Relaxed structures from a DFT study of (allyl)(cyclopentadienyl)palladium adsorbed on hydroxylated α-Al2O3(0001), with 15.3 bridging OH per nm²

They can include metastable forms and reference structures, such as a clean host or a free molecule. Learned potentials proposed many of the starting structures, and made any amorphous part.

The free adsorbate (C8H10Pd), relaxed in r2SCAN+rVV10:
19
C8H10Pd
Pd -0.102 0.206 0.14
C 1.364 -1.542 0.244
C 1.983 -0.506 -0.504
C 1.193 -0.312 -1.666
C 0.173 -1.327 -1.7
C 0.281 -2.084 -0.532
H 1.708 -1.927 1.192
H 2.854 0.061 -0.217
H 1.381 0.413 -2.443
H -0.561 -1.451 -2.481
H -0.356 -2.903 -0.235
C -1.132 2.058 -0.016
C -1.722 1.2 0.945
C -0.892 0.799 2.021
H -0.426 2.819 0.3
H -1.657 2.26 -0.942
H -2.682 0.727 0.766
H -0.175 1.497 2.439
H -1.23 0.016 2.69

A slab (Al49C8H31O84Pd), relaxed in r2SCAN+rVV10 with the first 35 atoms held:
173
Lattice="12.5758 0 0 -6.2879 10.891 0 0 0 28" pbc="T T F"
Al 0.001 0 5
Al 8.085 1.556 5
Al 3.594 3.112 5
Al -0.897 4.668 5
Al 7.187 6.224 5
Al 2.696 7.78 5
Al -1.796 9.335 5
O 11.002 0.59 5.137
O 1.299 1.069 5.137
O 3.871 1.453 5.137
O 6.511 2.146 5.137
O 9.383 2.625 5.137
O -0.621 3.009 5.137
O 2.019 3.702 5.137
O 4.892 4.181 5.137
O 7.464 4.565 5.137
O -2.472 5.258 5.137
O 0.401 5.737 5.137
O 2.972 6.121 5.137
O 5.612 6.814 5.137
O -4.091 7.293 5.137
O -1.519 7.677 5.137
O 1.121 8.369 5.137
O 3.994 8.848 5.137
O 6.565 9.233 5.137
O -3.37 9.925 5.137
O -0.498 10.404 5.137
O 2.074 10.789 5.137
Al 5.391 1.038 6.002
Al 0.899 2.594 6.002
Al 8.984 4.149 6.002
Al 4.492 5.705 6.002
Al 0.001 7.261 6.002
Al -4.49 8.817 6.002
Al 3.594 10.373 6.002
Al 2.696 0.519 6.281
Al 10.78 2.075 6.281
Al 6.289 3.631 6.281
Al 1.797 5.187 6.281
Al -2.694 6.743 6.281
Al 5.39 8.299 6.281
Al 0.898 9.854 6.281
O 4.275 0.065 7.282
O 6.788 0.559 7.279
O 9.597 0.933 7.279
O -0.216 1.621 7.281
O 2.298 2.115 7.279
O 5.106 2.489 7.279
O 7.868 3.177 7.28
O 10.382 3.671 7.278
O 0.615 4.045 7.279
O 3.377 4.733 7.282
O 5.89 5.227 7.277
O 8.7 5.6 7.277
O -1.114 6.289 7.281
O 1.399 6.783 7.279
O 4.207 7.157 7.279
O 6.969 7.845 7.279
O -3.092 8.339 7.278
O -0.284 8.712 7.28
O 2.478 9.401 7.28
O 4.992 9.895 7.278
O -4.774 10.268 7.279
Al 7.188 6.222 8.147
Al 2.695 7.779 8.15
Al 0.002 -0.001 8.151
Al 8.085 1.555 8.151
Al 3.595 3.11 8.152
Al -0.897 4.666 8.15
Al -1.795 9.333 8.155
Al 5.387 1.038 8.613
Al 0.897 2.594 8.612
Al 8.981 4.15 8.611
Al 4.488 5.706 8.611
Al -0.004 7.262 8.613
Al -4.493 8.818 8.611
Al 3.591 10.375 8.611
O 8.36 0.121 9.464
O 11.186 0.479 9.468
O 1.114 0.965 9.467
O 3.87 1.677 9.466
O 6.693 2.034 9.469
O 9.197 2.52 9.465
O -0.623 3.233 9.463
O 2.204 3.59 9.469
O 4.705 4.078 9.468
O 7.458 4.787 9.458
O -2.288 5.146 9.469
O 0.216 5.631 9.465
O 2.972 6.345 9.466
O 5.792 6.701 9.467
O 8.299 7.186 9.46
O -1.522 7.9 9.467
O 1.304 8.258 9.468
O 3.806 8.745 9.465
O 6.563 9.458 9.462
O -3.188 9.812 9.472
O -0.685 10.299 9.469
Al 2.697 0.518 10.39
Al 10.781 2.075 10.39
Al 6.287 3.63 10.388
Al 1.799 5.185 10.389
Al -2.696 6.74 10.396
Al 5.388 8.299 10.383
Al 0.899 9.854 10.388
Al 12.553 0.023 10.721
Al 8.064 1.576 10.721
Al 3.572 3.133 10.724
Al -0.916 4.686 10.719
Al 7.167 6.24 10.711
Al 2.671 7.8 10.72
Al -1.818 9.353 10.729
O 6.94 0.447 11.613
O 9.604 1.102 11.569
O -0.424 1.542 11.627
O 2.449 1.999 11.613
O 5.114 2.662 11.575
O 7.67 3.106 11.618
O -2.047 3.56 11.604
H 8.418 3.729 11.601
O 0.624 4.209 11.565
O 3.171 4.654 11.631
O 6.048 5.116 11.618
O 8.703 5.775 11.564
O -1.311 6.21 11.624
O 1.548 6.667 11.61
H -0.559 6.827 11.642
O 4.211 7.333 11.581
O 6.772 7.775 11.601
O -2.946 8.223 11.611
H 7.524 8.392 11.594
O -0.274 8.879 11.569
O 2.273 9.322 11.628
O 5.142 9.78 11.612
H 3.025 9.938 11.647
O -4.771 10.437 11.574
O -2.219 10.876 11.632
H 4.823 0.599 11.656
H 0.324 2.161 11.654
H 3.923 5.27 11.66
H 7.336 0.159 12.438
H 2.848 1.714 12.439
H 6.459 4.845 12.444
H 1.943 6.381 12.437
H 5.538 9.506 12.444
H 9.783 1.344 12.478
H 5.27 2.949 12.475
H -1.689 3.288 12.453
H 0.794 4.446 12.476
H 8.804 6.002 12.495
H 4.328 7.657 12.475
H -2.595 7.925 12.455
H -0.109 9.129 12.477
H -4.621 10.719 12.476
H 6.123 6.884 13.589
H 8.585 3.677 13.742
H -1.925 5.417 13.701
H -4.546 8.505 13.682
C 8.99 4.216 14.587
C -2.502 5.122 14.568
C 6.169 6.833 14.673
C -4.567 8.385 14.759
Pd 8.189 6.29 15.109
H 5.389 6.269 15.174
H -3.911 9.036 15.328
C 6.856 7.847 15.388
C 8.523 4.125 15.947
C -2.318 5.594 15.916
H -1.56 6.298 16.23
H 7.705 3.504 16.282
H 6.627 8.065 16.426
C 9.354 4.916 16.767
H 9.255 5.053 17.833

A slab (Al49C8H31O84Pd), relaxed in r2SCAN+rVV10 with the first 35 atoms held:
173
Lattice="12.5758 0 0 -6.2879 10.891 0 0 0 28" pbc="T T F"
Al 0.001 0 5
Al 8.085 1.556 5
Al 3.594 3.112 5
Al -0.897 4.668 5
Al 7.187 6.224 5
Al 2.696 7.78 5
Al -1.796 9.335 5
O 11.002 0.59 5.137
O 1.299 1.069 5.137
O 3.871 1.453 5.137
O 6.511 2.146 5.137
O 9.383 2.625 5.137
O -0.621 3.009 5.137
O 2.019 3.702 5.137
O 4.892 4.181 5.137
O 7.464 4.565 5.137
O -2.472 5.258 5.137
O 0.401 5.737 5.137
O 2.972 6.121 5.137
O 5.612 6.814 5.137
O -4.091 7.293 5.137
O -1.519 7.677 5.137
O 1.121 8.369 5.137
O 3.994 8.848 5.137
O 6.565 9.233 5.137
O -3.37 9.925 5.137
O -0.498 10.404 5.137
O 2.074 10.789 5.137
Al 5.391 1.038 6.002
Al 0.899 2.594 6.002
Al 8.984 4.149 6.002
Al 4.492 5.705 6.002
Al 0.001 7.261 6.002
Al -4.49 8.817 6.002
Al 3.594 10.373 6.002
Al 2.695 0.519 6.28
Al 10.78 2.075 6.281
Al 6.289 3.631 6.281
Al 1.797 5.187 6.281
Al -2.694 6.742 6.281
Al 5.39 8.299 6.282
Al 0.899 9.854 6.281
O 4.275 0.065 7.28
O 6.789 0.56 7.278
O 9.598 0.933 7.279
O -0.217 1.622 7.28
O 2.297 2.116 7.277
O 5.107 2.489 7.278
O 7.868 3.177 7.282
O 10.381 3.671 7.278
O 0.614 4.045 7.278
O 3.377 4.734 7.28
O 5.89 5.227 7.279
O 8.699 5.601 7.279
O -1.114 6.289 7.28
O 1.399 6.783 7.279
O 4.208 7.156 7.28
O 6.97 7.845 7.282
O -3.092 8.338 7.277
O -0.283 8.712 7.278
O 2.479 9.4 7.281
O 4.993 9.894 7.279
O -4.775 10.268 7.278
Al 3.595 3.111 8.149
Al -0.897 4.666 8.15
Al -1.795 9.334 8.147
Al 0.002 0 8.15
Al 8.086 1.554 8.152
Al 7.187 6.222 8.153
Al 2.697 7.778 8.152
Al 5.387 1.039 8.61
Al 0.896 2.595 8.61
Al 8.979 4.151 8.612
Al 4.489 5.706 8.613
Al -0.001 7.261 8.611
Al -4.494 8.817 8.612
Al 3.591 10.373 8.612
O 8.361 0.121 9.465
O 11.185 0.477 9.468
O 1.111 0.963 9.462
O 3.868 1.677 9.458
O 6.693 2.033 9.472
O 9.196 2.521 9.466
O -0.624 3.233 9.462
O 2.202 3.594 9.466
O 4.706 4.076 9.467
O 7.461 4.789 9.466
O -2.289 5.146 9.467
O 0.213 5.632 9.466
O 2.97 6.344 9.466
O 5.796 6.702 9.471
O 8.298 7.188 9.467
O -1.521 7.9 9.461
O 1.305 8.257 9.469
O 3.808 8.744 9.468
O 6.565 9.456 9.468
O -3.19 9.812 9.469
O -0.681 10.298 9.461
Al 2.693 0.519 10.391
Al 10.779 2.074 10.385
Al 6.289 3.63 10.393
Al 1.796 5.185 10.391
Al -2.695 6.742 10.386
Al 5.391 8.298 10.39
Al 0.901 9.853 10.387
Al 12.557 0.019 10.721
Al 8.063 1.577 10.724
Al 3.572 3.128 10.716
Al -0.923 4.689 10.72
Al 7.164 6.245 10.725
Al 2.673 7.799 10.724
Al -1.814 9.353 10.712
O 6.942 0.443 11.615
H 4.819 0.622 11.6
O 9.606 1.101 11.57
O -0.416 1.55 11.618
O 2.441 2.002 11.587
H 0.336 2.17 11.6
O 5.11 2.655 11.571
O 7.663 3.098 11.63
O -2.047 3.557 11.608
O 0.616 4.216 11.573
O 3.174 4.652 11.627
O 6.04 5.111 11.613
H 3.926 5.269 11.648
O 8.706 5.77 11.569
O -1.322 6.211 11.626
O 1.545 6.668 11.608
H -0.567 6.824 11.648
O 4.214 7.324 11.571
O 6.763 7.766 11.632
O -2.937 8.226 11.614
O -0.277 8.882 11.569
O 2.274 9.321 11.629
O 5.144 9.782 11.615
O -4.772 10.45 11.592
O -2.209 10.882 11.6
H 8.417 3.712 11.651
H 7.515 8.382 11.663
H 3.028 9.934 11.652
H 7.345 0.149 12.436
H -1.656 3.284 12.442
H 6.433 4.822 12.44
H 1.916 6.393 12.449
H -2.528 7.926 12.43
H 5.549 9.495 12.437
H 9.764 1.371 12.474
H 2.752 1.763 12.47
H 5.24 2.911 12.484
H 0.742 4.473 12.488
H 8.876 6.027 12.475
H 4.379 7.585 12.476
H -0.119 9.141 12.477
H -4.638 10.777 12.485
H -2.859 10.007 13.61
H 5.256 0.825 13.676
H 2.501 3.784 13.67
H 0.511 1.95 13.752
C 2.136 3.262 14.546
C 1.107 2.294 14.587
C -2.906 10.076 14.693
C 5.133 0.839 14.753
Pd 3.073 1.261 15.101
H -3.552 9.372 15.206
H 5.855 1.424 15.312
C -1.821 10.655 15.399
C 2.633 3.412 15.888
C 0.968 1.865 15.955
H 3.425 4.084 16.185
H 0.255 1.134 16.307
H -1.629 10.418 16.44
C 1.858 2.609 16.758
H 1.99 2.512 17.824

A slab (Al49C8H31O84Pd), relaxed in r2SCAN+rVV10 with the first 35 atoms held:
173
Lattice="12.5758 0 0 -6.2879 10.891 0 0 0 28" pbc="T T F"
Al 0.001 0 5
Al 8.085 1.556 5
Al 3.594 3.112 5
Al -0.897 4.668 5
Al 7.187 6.224 5
Al 2.696 7.78 5
Al -1.796 9.335 5
O 11.002 0.59 5.137
O 1.299 1.069 5.137
O 3.871 1.453 5.137
O 6.511 2.146 5.137
O 9.383 2.625 5.137
O -0.621 3.009 5.137
O 2.019 3.702 5.137
O 4.892 4.181 5.137
O 7.464 4.565 5.137
O -2.472 5.258 5.137
O 0.401 5.737 5.137
O 2.972 6.121 5.137
O 5.612 6.814 5.137
O -4.091 7.293 5.137
O -1.519 7.677 5.137
O 1.121 8.369 5.137
O 3.994 8.848 5.137
O 6.565 9.233 5.137
O -3.37 9.925 5.137
O -0.498 10.404 5.137
O 2.074 10.789 5.137
Al 5.391 1.038 6.002
Al 0.899 2.594 6.002
Al 8.984 4.149 6.002
Al 4.492 5.705 6.002
Al 0.001 7.261 6.002
Al -4.49 8.817 6.002
Al 3.594 10.373 6.002
Al 2.695 0.519 6.281
Al 10.78 2.075 6.281
Al 6.289 3.631 6.281
Al 1.797 5.187 6.281
Al -2.694 6.743 6.281
Al 5.39 8.299 6.281
Al 0.899 9.854 6.28
O 4.275 0.066 7.281
O 6.789 0.56 7.278
O 9.598 0.933 7.279
O -0.216 1.621 7.282
O 2.297 2.115 7.278
O 5.106 2.489 7.279
O 7.869 3.177 7.281
O 10.382 3.671 7.279
O 0.614 4.045 7.279
O 3.377 4.732 7.28
O 5.891 5.227 7.278
O 8.7 5.6 7.279
O -1.115 6.289 7.281
O 1.398 6.782 7.277
O 4.208 7.155 7.278
O 6.97 7.845 7.281
O -3.092 8.338 7.278
O -0.284 8.712 7.279
O 2.478 9.4 7.28
O 4.992 9.895 7.279
O -4.775 10.268 7.28
Al 7.188 6.222 8.15
Al 2.696 7.778 8.149
Al 8.087 1.555 8.151
Al 3.594 3.11 8.15
Al -0.897 4.666 8.152
Al -1.796 9.335 8.15
Al -6.287 10.889 8.155
Al 5.387 1.039 8.611
Al 0.895 2.592 8.612
Al 8.982 4.15 8.612
Al 4.489 5.706 8.61
Al -0.003 7.261 8.61
Al -4.495 8.818 8.613
Al 3.591 10.372 8.611
O 8.36 0.123 9.461
O 11.184 0.477 9.473
O 1.112 0.964 9.469
O 3.869 1.677 9.464
O 6.694 2.035 9.468
O 9.198 2.521 9.467
O -0.622 3.233 9.466
O 2.202 3.589 9.467
O 4.707 4.077 9.466
O 7.462 4.788 9.463
O -2.288 5.146 9.469
O 0.213 5.633 9.467
O 2.968 6.343 9.459
O 5.794 6.699 9.471
O 8.301 7.186 9.464
O -1.52 7.901 9.466
O 1.3 8.254 9.467
O 3.808 8.74 9.461
O 6.562 9.456 9.466
O -3.187 9.813 9.468
O -0.684 10.301 9.465
Al 2.696 0.519 10.388
Al 10.781 2.073 10.39
Al 6.29 3.63 10.387
Al 1.794 5.185 10.384
Al -2.692 6.742 10.388
Al 5.387 8.296 10.396
Al 0.898 9.853 10.384
Al 12.554 0.017 10.729
Al 8.061 1.576 10.721
Al 3.573 3.132 10.72
Al -0.92 4.688 10.724
Al 7.169 6.242 10.717
Al 2.675 7.796 10.716
Al -1.819 9.356 10.72
O 6.939 0.444 11.613
H 4.823 0.602 11.649
O 9.601 1.103 11.578
O -0.422 1.541 11.632
O 2.449 2.003 11.612
O 5.113 2.66 11.57
O 7.663 3.098 11.627
O -2.043 3.555 11.614
H 8.417 3.713 11.648
O 0.622 4.215 11.572
O 3.176 4.662 11.613
O 6.05 5.113 11.619
H 3.918 5.29 11.598
O 8.708 5.767 11.567
O -1.32 6.21 11.63
O 1.558 6.667 11.622
O 4.211 7.328 11.573
O 6.774 7.769 11.615
O -2.943 8.223 11.61
H 7.525 8.386 11.638
O -0.281 8.887 11.583
O 2.276 9.329 11.597
O 5.139 9.778 11.613
H 3.028 9.945 11.608
O -4.766 10.435 11.569
O -2.218 10.878 11.627
H 0.332 2.155 11.654
H -0.568 6.825 11.661
H 7.338 0.166 12.442
H 2.845 1.716 12.438
H -1.64 3.271 12.438
H 6.461 4.811 12.434
H 1.986 6.378 12.433
H -2.547 7.939 12.437
H 9.742 1.404 12.476
H 5.283 2.914 12.477
H 0.782 4.499 12.472
H 8.876 6.014 12.476
H 4.307 7.569 12.503
H -0.157 9.22 12.473
H 5.495 9.476 12.453
H -4.599 10.684 12.477
H 4.39 5.265 13.652
H 6.295 6.99 13.675
H 1.63 8.257 13.743
H 3.609 10.049 13.797
C 2.196 8.541 14.617
C 3.243 9.486 14.642
C 4.386 5.363 14.732
C 6.179 6.977 14.755
Pd 4.128 7.443 15.131
H 3.731 4.681 15.263
H 6.912 7.549 15.313
C 5.499 5.919 15.411
C 2.027 8.05 15.96
C 3.714 9.576 16
H 1.296 7.316 16.266
H 4.509 10.222 16.341
H 5.7 5.681 16.451
C 2.91 8.748 16.814
H 3.018 8.602 17.878

A slab (Al49C8H31O84Pd), relaxed in r2SCAN+rVV10 with the first 35 atoms held:
173
Lattice="12.5758 0 0 -6.2879 10.891 0 0 0 28" pbc="T T F"
Al 0.001 0 5
Al 8.085 1.556 5
Al 3.594 3.112 5
Al -0.897 4.668 5
Al 7.187 6.224 5
Al 2.696 7.78 5
Al -1.796 9.335 5
O 11.002 0.59 5.137
O 1.299 1.069 5.137
O 3.871 1.453 5.137
O 6.511 2.146 5.137
O 9.383 2.625 5.137
O -0.621 3.009 5.137
O 2.019 3.702 5.137
O 4.892 4.181 5.137
O 7.464 4.565 5.137
O -2.472 5.258 5.137
O 0.401 5.737 5.137
O 2.972 6.121 5.137
O 5.612 6.814 5.137
O -4.091 7.293 5.137
O -1.519 7.677 5.137
O 1.121 8.369 5.137
O 3.994 8.848 5.137
O 6.565 9.233 5.137
O -3.37 9.925 5.137
O -0.498 10.404 5.137
O 2.074 10.789 5.137
Al 5.391 1.038 6.002
Al 0.899 2.594 6.002
Al 8.984 4.149 6.002
Al 4.492 5.705 6.002
Al 0.001 7.261 6.002
Al -4.49 8.817 6.002
Al 3.594 10.373 6.002
Al 2.696 0.519 6.281
Al 10.78 2.075 6.281
Al 6.289 3.631 6.281
Al 1.797 5.187 6.281
Al -2.694 6.743 6.281
Al 5.39 8.299 6.281
Al 0.899 9.854 6.281
O 4.275 0.066 7.281
O 6.789 0.559 7.279
O 9.597 0.933 7.28
O -0.216 1.621 7.28
O 2.298 2.115 7.279
O 5.107 2.489 7.279
O 7.868 3.177 7.282
O 10.382 3.67 7.277
O 0.615 4.044 7.278
O 3.377 4.733 7.281
O 5.891 5.226 7.278
O 8.699 5.6 7.278
O -1.115 6.289 7.28
O 1.399 6.783 7.278
O 4.208 7.156 7.279
O 6.97 7.845 7.28
O -3.093 8.339 7.277
O -0.283 8.712 7.279
O 2.478 9.401 7.282
O 4.992 9.894 7.278
O -4.775 10.268 7.279
Al 0.001 -0.001 8.15
Al -0.898 4.666 8.148
Al 8.085 1.554 8.153
Al 3.595 3.11 8.152
Al 7.188 6.223 8.15
Al 2.696 7.778 8.152
Al -1.795 9.334 8.15
Al 5.388 1.038 8.613
Al 0.897 2.594 8.611
Al 8.979 4.149 8.611
Al 4.489 5.705 8.612
Al -0.003 7.262 8.611
Al -4.493 8.818 8.61
Al 3.589 10.374 8.612
O 8.36 0.121 9.466
O 11.185 0.479 9.467
O 1.112 0.965 9.466
O 3.869 1.677 9.464
O 6.694 2.034 9.471
O 9.196 2.521 9.468
O -0.623 3.232 9.462
O 2.203 3.59 9.469
O 4.706 4.076 9.467
O 7.463 4.789 9.468
O -2.293 5.142 9.468
O 0.218 5.63 9.459
O 2.971 6.345 9.465
O 5.795 6.701 9.466
O 8.299 7.187 9.464
O -1.524 7.902 9.459
O 1.303 8.256 9.473
O 3.806 8.744 9.466
O 6.564 9.457 9.463
O -3.19 9.814 9.47
O -0.684 10.299 9.467
Al 2.696 0.518 10.388
Al 10.779 2.075 10.386
Al 6.289 3.63 10.39
Al 1.798 5.185 10.388
Al -2.695 6.741 10.391
Al 5.389 8.297 10.383
Al 0.9 9.853 10.393
Al 12.552 0.021 10.72
Al 8.063 1.577 10.726
Al 3.571 3.132 10.723
Al -0.917 4.686 10.714
Al 7.167 6.242 10.72
Al 2.673 7.8 10.725
Al -1.818 9.349 10.72
O 6.938 0.444 11.613
H 4.827 0.602 11.643
O 9.605 1.103 11.57
O -0.421 1.543 11.626
O 2.446 1.999 11.611
H 0.333 2.158 11.648
O 5.112 2.656 11.57
O 7.661 3.099 11.632
O -2.034 3.557 11.621
O 0.621 4.216 11.571
O 3.174 4.654 11.628
O 6.041 5.114 11.613
H 3.93 5.265 11.648
O 8.701 5.782 11.592
O -1.313 6.216 11.589
O 1.557 6.665 11.622
H -0.575 6.847 11.607
O 4.217 7.325 11.569
O 6.77 7.775 11.613
O -2.945 8.226 11.607
H 7.52 8.394 11.596
O -0.278 8.877 11.57
O 2.274 9.322 11.63
O 5.14 9.78 11.609
O -4.774 10.441 11.582
O -2.214 10.878 11.62
H 8.412 3.716 11.664
H 3.027 9.936 11.651
H 7.329 0.154 12.44
H 2.833 1.725 12.445
H -1.605 3.245 12.423
H 6.444 4.831 12.437
H 1.979 6.357 12.429
H 5.535 9.502 12.438
H 9.77 1.367 12.475
H 5.278 2.92 12.475
H 0.765 4.485 12.479
H 8.837 6.116 12.482
H 4.379 7.592 12.473
H -2.606 7.964 12.473
H -0.143 9.123 12.486
H -4.653 10.748 12.482
H -2.108 5.188 13.713
H -4.763 8.303 13.7
H -2.789 9.964 13.665
H -0.08 6.927 13.791
C -1.754 5.702 14.593
C -0.684 6.622 14.632
C -2.783 9.841 14.745
C -4.629 8.286 14.777
Pd -2.595 7.748 15.127
H 7.196 7.736 15.333
H -2.103 10.494 15.283
C -3.907 9.316 15.432
C -2.262 5.58 15.934
C -0.528 7.051 15.998
H 9.491 4.947 16.232
H 0.215 7.752 16.349
H -4.087 9.551 16.476
C -1.455 6.353 16.801
H -1.588 6.464 17.866

The free adsorbate (C8H10Pd), relaxed in r2SCAN+rVV10:
19
C8H10Pd
Pd -0.157 0.192 -0.094
C 1.718 -0.988 -0.688
C 0.635 -1.884 -0.657
C 0.183 -1.978 0.708
C 1.029 -1.191 1.517
C 1.923 -0.513 0.654
H 2.291 -0.701 -1.556
H 0.222 -2.421 -1.497
H -0.63 -2.599 1.052
H 0.949 -1.056 2.584
H 2.689 0.184 0.958
C -2.155 0.717 -0.589
C -1.497 1.744 0.133
C -0.327 2.275 -0.466
H -2.197 0.76 -1.673
H -2.95 0.157 -0.111
H -1.76 1.972 1.16
H -0.278 2.395 -1.543
H 0.311 2.935 0.109
